Relaxed structures: P4/mmm MnAl(001) on C2/m Ni3Sn4(100)

8 cells of MnAl(001) on 3 of Ni3Sn4(100), with [110] along [010]; the film is strained by +2.4% and −1.2% in the plane and −0.7% along its normal. The learned potential PET-MAD placed the film on the substrate, for up to three pairs of terminations. DFT then relaxed up to 6 Å on each side of the interface, with the rest of the substrate held and the rest of the film rigid, and the same atoms of each slab alone.

The interface (32 Al, 32 Mn, 18 Ni and 24 Sn atoms), relaxed in r2SCAN+rVV10:
106
Lattice="4.0406 0 0 0 15.6015 0 0 0 38.4" pbc="T T F"
Sn 2.018 0.593 7.049
Sn 2.018 5.794 7.049
Sn 2.018 10.994 7.049
Sn 4.037 3.583 7.984
Sn 4.037 8.783 7.984
Sn 4.037 13.984 7.984
Ni 4.037 1.033 8.767
Ni 4.037 6.234 8.767
Ni 4.037 11.434 8.767
Ni 2.02 4.712 9.501
Ni 2.02 9.912 9.501
Ni 2.02 15.113 9.501
Sn 2.018 2.146 9.947
Sn 2.018 7.347 9.947
Sn 2.018 12.547 9.947
Sn 4.04 4.986 11.116
Sn 4.04 10.187 11.116
Sn 4.04 15.387 11.116
Ni 2.019 3.622 11.993
Ni 2.019 8.822 11.993
Ni 2.019 14.023 11.993
Sn 4.04 2.229 12.685
Sn 4.039 7.344 12.713
Sn 4.039 12.837 13.176
Sn 2.018 10.483 13.861
Sn 2.019 5.09 14.059
Ni 2.019 7.626 14.329
Ni 2.019 2.6 14.363
Sn 2.019 15.398 14.532
Ni 0 1.231 14.941
Ni 2.018 12.867 15.069
Ni 4.039 6.209 15.341
Sn 4.039 8.759 15.404
Ni 4.038 11.249 15.416
Sn 0 3.584 15.883
Sn 4.036 13.349 16.872
Sn 2.018 6.951 17.052
Sn 2.015 10.891 17.175
Sn 4.035 0.962 17.34
Ni 2.015 14.878 17.391
Ni 4.035 5.232 17.743
Ni 4.032 9.081 17.845
Mn 4.035 3.122 19.071
Mn 2.015 5.041 19.125
Mn 2.014 1.087 19.248
Mn 4.035 7.093 19.241
Mn 2.013 9.014 19.249
Mn 4.035 11.114 19.173
Mn 2.014 12.982 19.166
Mn 4.035 14.764 19.307
Al 2.015 3.118 20.943
Al 4.035 5.064 20.939
Al 4.035 1.19 20.994
Al 2.014 7.042 21.015
Al 4.035 9.054 20.966
Al 2.014 11 21.008
Al 2.015 14.828 21.044
Al 4.034 12.9 21.06
Mn 4.034 7.041 22.75
Mn 2.014 1.208 22.759
Mn 4.035 3.143 22.768
Mn 2.015 5.081 22.752
Mn 2.014 9.007 22.753
Mn 4.034 10.952 22.792
Mn 2.014 12.897 22.811
Mn 4.035 14.852 22.78
Al 4.034 1.196 24.537
Al 2.014 3.147 24.537
Al 4.034 5.097 24.537
Al 2.014 7.047 24.537
Al 4.034 8.997 24.537
Al 2.014 10.947 24.537
Al 4.034 12.898 24.537
Al 2.014 14.848 24.537
Mn 2.014 1.196 26.285
Mn 4.034 3.147 26.285
Mn 2.014 5.097 26.285
Mn 4.034 7.047 26.285
Mn 2.014 8.997 26.285
Mn 4.034 10.947 26.285
Mn 2.014 12.898 26.285
Mn 4.034 14.848 26.285
Al 4.034 1.196 28.033
Al 2.014 3.147 28.033
Al 4.034 5.097 28.033
Al 2.014 7.047 28.033
Al 4.034 8.997 28.033
Al 2.014 10.947 28.033
Al 4.034 12.898 28.033
Al 2.014 14.848 28.033
Mn 2.014 1.196 29.782
Mn 4.034 3.147 29.782
Mn 2.014 5.097 29.782
Mn 4.034 7.047 29.782
Mn 2.014 8.997 29.782
Mn 4.034 10.947 29.782
Mn 2.014 12.898 29.782
Mn 4.034 14.848 29.782
Al 4.034 1.196 31.53
Al 2.014 3.147 31.53
Al 4.034 5.097 31.53
Al 2.014 7.047 31.53
Al 4.034 8.997 31.53
Al 2.014 10.947 31.53
Al 4.034 12.898 31.53
Al 2.014 14.848 31.53

The strained slab of P4/mmm MnAl(001) alone (32 Al and 32 Mn atoms), relaxed in r2SCAN+rVV10:
64
Lattice="4.0406 0 0 0 15.6015 0 0 0 25.6" pbc="T T F"
Mn 2.013 1.148 6.681
Mn 4.033 3.099 6.681
Mn 2.013 5.049 6.681
Mn 4.033 6.999 6.681
Mn 2.013 8.949 6.681
Mn 4.033 10.899 6.681
Mn 2.013 12.849 6.681
Mn 4.033 14.8 6.681
Al 4.033 1.148 8.43
Al 2.013 3.099 8.43
Al 4.033 5.049 8.43
Al 2.013 6.999 8.43
Al 4.033 8.949 8.43
Al 2.013 10.899 8.43
Al 4.033 12.849 8.43
Al 2.013 14.8 8.43
Mn 2.013 1.148 10.178
Mn 4.033 3.099 10.178
Mn 2.013 5.049 10.178
Mn 4.033 6.999 10.178
Mn 2.013 8.949 10.178
Mn 4.033 10.899 10.178
Mn 2.013 12.849 10.178
Mn 4.033 14.8 10.178
Al 4.033 1.148 11.926
Al 2.013 3.099 11.926
Al 4.033 5.049 11.926
Al 2.013 6.999 11.926
Al 4.033 8.949 11.926
Al 2.013 10.899 11.926
Al 4.033 12.849 11.926
Al 2.013 14.8 11.926
Mn 2.013 1.148 13.674
Mn 4.033 3.099 13.674
Mn 2.013 5.049 13.674
Mn 4.033 6.999 13.674
Mn 2.013 8.949 13.674
Mn 4.033 10.899 13.674
Mn 2.013 12.849 13.674
Mn 4.033 14.8 13.674
Al 4.033 1.148 15.422
Al 2.013 3.099 15.422
Al 4.033 5.049 15.422
Al 2.013 6.999 15.422
Al 4.033 8.949 15.422
Al 2.013 10.899 15.422
Al 4.033 12.849 15.422
Al 2.013 14.8 15.422
Mn 2.013 1.148 17.171
Mn 4.033 3.099 17.171
Mn 2.013 5.049 17.171
Mn 4.033 6.999 17.171
Mn 2.013 8.949 17.171
Mn 4.033 10.899 17.171
Mn 2.013 12.849 17.171
Mn 4.033 14.8 17.171
Al 4.033 1.148 18.919
Al 2.013 3.099 18.919
Al 4.033 5.049 18.919
Al 2.013 6.999 18.919
Al 4.033 8.949 18.919
Al 2.013 10.899 18.919
Al 4.033 12.849 18.919
Al 2.013 14.8 18.919

The interface (32 Al, 32 Mn, 18 Ni and 24 Sn atoms), relaxed in r2SCAN+rVV10:
106
Lattice="4.0406 0 0 0 15.6015 0 0 0 38.4" pbc="T T F"
Sn 2.019 3.26 6.971
Sn 2.019 8.461 6.971
Sn 2.019 13.661 6.971
Ni 4.039 2.052 7.887
Ni 4.039 7.253 7.887
Ni 4.039 12.453 7.887
Sn 2.02 0.588 8.552
Sn 2.02 5.788 8.552
Sn 2.02 10.989 8.552
Sn 4.04 3.597 9.768
Sn 4.04 8.798 9.768
Sn 4.04 13.998 9.768
Ni 4.039 0.982 10.312
Ni 4.039 6.183 10.312
Ni 4.039 11.383 10.312
Ni 2.02 4.711 11.081
Ni 2.02 9.911 11.081
Ni 2.02 15.112 11.081
Sn 2.017 2.104 11.596
Sn 2.017 7.305 11.596
Sn 2.017 12.505 11.596
Sn 4.039 5.023 12.74
Sn 4.039 10.253 12.713
Sn 4.039 15.32 12.785
Ni 2.019 8.887 13.52
Ni 2.019 3.621 13.562
Ni 2.019 13.892 13.774
Sn 4.039 7.635 14.331
Sn 4.039 2.197 14.505
Sn 4.04 12.376 14.596
Sn 2.019 5.431 15.345
Ni 4.039 14.837 15.306
Ni 2.019 7.956 15.886
Ni 2.019 3.016 15.966
Sn 2.019 10.441 16.694
Sn 2.019 13.953 16.693
Sn 4.038 0.886 17.225
Ni 4.039 12.103 17.22
Sn 4.039 7.931 17.403
Sn 4.039 4.213 17.46
Ni 2.018 6.158 17.823
Ni 2.018 2.387 18.164
Mn 2.018 12.146 18.994
Mn 0 14.018 18.976
Mn 4.04 10.241 19.057
Mn 2.016 0.314 19.288
Mn 2.018 8.221 19.265
Mn 4.038 2.355 19.543
Mn 2.019 4.36 19.528
Mn 4.039 6.21 19.493
Al 2.019 10.209 20.994
Al 4.039 12.116 20.994
Al 2.018 13.99 21.046
Al 4.038 0.302 21.113
Al 4.039 8.291 21.072
Al 2.018 2.312 21.153
Al 2.018 6.325 21.169
Al 4.039 4.312 21.251
Mn 2.019 0.34 22.878
Mn 4.036 2.308 22.886
Mn 2.021 4.31 22.927
Mn 4.037 6.311 22.893
Mn 2.019 8.275 22.882
Mn 4.039 10.193 22.858
Mn 2.018 12.098 22.854
Mn 4.038 14.009 22.887
Al 4.039 0.404 24.653
Al 2.018 2.354 24.653
Al 4.039 4.305 24.653
Al 2.018 6.255 24.653
Al 4.039 8.205 24.653
Al 2.018 10.155 24.653
Al 4.039 12.105 24.653
Al 2.018 14.056 24.653
Mn 2.018 0.404 26.401
Mn 4.039 2.354 26.401
Mn 2.018 4.305 26.401
Mn 4.039 6.255 26.401
Mn 2.018 8.205 26.401
Mn 4.039 10.155 26.401
Mn 2.018 12.105 26.401
Mn 4.039 14.056 26.401
Al 4.039 0.404 28.149
Al 2.018 2.354 28.149
Al 4.039 4.305 28.149
Al 2.018 6.255 28.149
Al 4.039 8.205 28.149
Al 2.018 10.155 28.149
Al 4.039 12.105 28.149
Al 2.018 14.056 28.149
Mn 2.018 0.404 29.897
Mn 4.039 2.354 29.897
Mn 2.018 4.305 29.897
Mn 4.039 6.255 29.897
Mn 2.018 8.205 29.897
Mn 4.039 10.155 29.897
Mn 2.018 12.105 29.897
Mn 4.039 14.056 29.897
Al 4.039 0.404 31.645
Al 2.018 2.354 31.645
Al 4.039 4.305 31.645
Al 2.018 6.255 31.645
Al 4.039 8.205 31.645
Al 2.018 10.155 31.645
Al 4.039 12.105 31.645
Al 2.018 14.056 31.645

The interface (32 Al, 32 Mn, 18 Ni and 24 Sn atoms), relaxed in r2SCAN+rVV10:
106
Lattice="4.0406 0 0 0 15.6015 0 0 0 38.4" pbc="T T F"
Sn 4.038 3.752 6.955
Sn 4.038 8.953 6.955
Sn 4.038 14.153 6.955
Ni 0 1.063 7.74
Ni 0 6.263 7.74
Ni 0 11.464 7.74
Ni 2.018 4.776 8.412
Ni 2.018 9.976 8.412
Ni 2.018 15.177 8.412
Sn 2.018 2.205 8.707
Sn 2.018 7.406 8.707
Sn 2.018 12.607 8.707
Sn 4.04 4.99 10.026
Sn 4.04 10.19 10.026
Sn 4.04 15.391 10.026
Ni 2.02 3.611 10.86
Ni 2.02 8.811 10.86
Ni 2.02 14.012 10.86
Sn 0 2.22 11.667
Sn 0 7.42 11.667
Sn 0 12.621 11.667
Sn 2.02 5.069 12.784
Sn 2.02 10.385 12.954
Sn 2.02 15.517 12.977
Ni 2.02 7.777 13.32
Ni 2.02 12.951 13.304
Ni 2.02 2.438 13.448
Ni 0 6.194 13.911
Ni 4.04 11.438 14.232
Ni 4.039 0.976 14.445
Sn 0 3.61 14.634
Sn 4.04 8.84 14.676
Sn 4.04 13.963 14.809
Sn 2.021 6.415 15.477
Sn 2.02 1.333 16.236
Sn 4.038 11.266 16.892
Sn 2.018 13.784 17.142
Ni 4.04 15.499 17.081
Sn 4.035 4.321 17.376
Sn 4.039 7.89 17.51
Ni 2.014 6.059 17.879
Ni 2.016 9.705 17.866
Mn 4.035 1.95 18.862
Mn 2.015 0.116 19.082
Mn 2.021 11.793 19.059
Mn 4.035 13.794 19.123
Mn 2.016 3.998 19.28
Mn 4.034 9.872 19.368
Mn 4.032 5.979 19.503
Mn 2.021 7.912 19.516
Al 4.035 0.117 20.96
Al 2.015 2.012 20.972
Al 4.035 11.87 21.024
Al 2.016 13.772 20.971
Al 4.035 3.914 21.055
Al 2.013 5.912 21.129
Al 2.015 9.933 21.09
Al 4.038 7.939 21.181
Mn 2.015 0.111 22.793
Mn 4.035 2.017 22.846
Mn 2.016 3.944 22.828
Mn 4.031 5.913 22.834
Mn 4.032 9.92 22.842
Mn 4.035 13.783 22.792
Mn 2.02 7.927 22.862
Mn 2.018 11.861 22.852
Al 4.036 0.109 24.599
Al 2.015 2.059 24.599
Al 4.036 4.009 24.599
Al 2.015 5.959 24.599
Al 4.036 7.91 24.599
Al 2.015 9.86 24.599
Al 4.036 11.81 24.599
Al 2.015 13.76 24.599
Mn 2.015 0.109 26.348
Mn 4.036 2.059 26.348
Mn 2.015 4.009 26.348
Mn 4.036 5.959 26.348
Mn 2.015 7.91 26.348
Mn 4.036 9.86 26.348
Mn 2.015 11.81 26.348
Mn 4.036 13.76 26.348
Al 4.036 0.109 28.096
Al 2.015 2.059 28.096
Al 4.036 4.009 28.096
Al 2.015 5.959 28.096
Al 4.036 7.91 28.096
Al 2.015 9.86 28.096
Al 4.036 11.81 28.096
Al 2.015 13.76 28.096
Mn 2.015 0.109 29.844
Mn 4.036 2.059 29.844
Mn 2.015 4.009 29.844
Mn 4.036 5.959 29.844
Mn 2.015 7.91 29.844
Mn 4.036 9.86 29.844
Mn 2.015 11.81 29.844
Mn 4.036 13.76 29.844
Al 4.036 0.109 31.592
Al 2.015 2.059 31.592
Al 4.036 4.009 31.592
Al 2.015 5.959 31.592
Al 4.036 7.91 31.592
Al 2.015 9.86 31.592
Al 4.036 11.81 31.592
Al 2.015 13.76 31.592
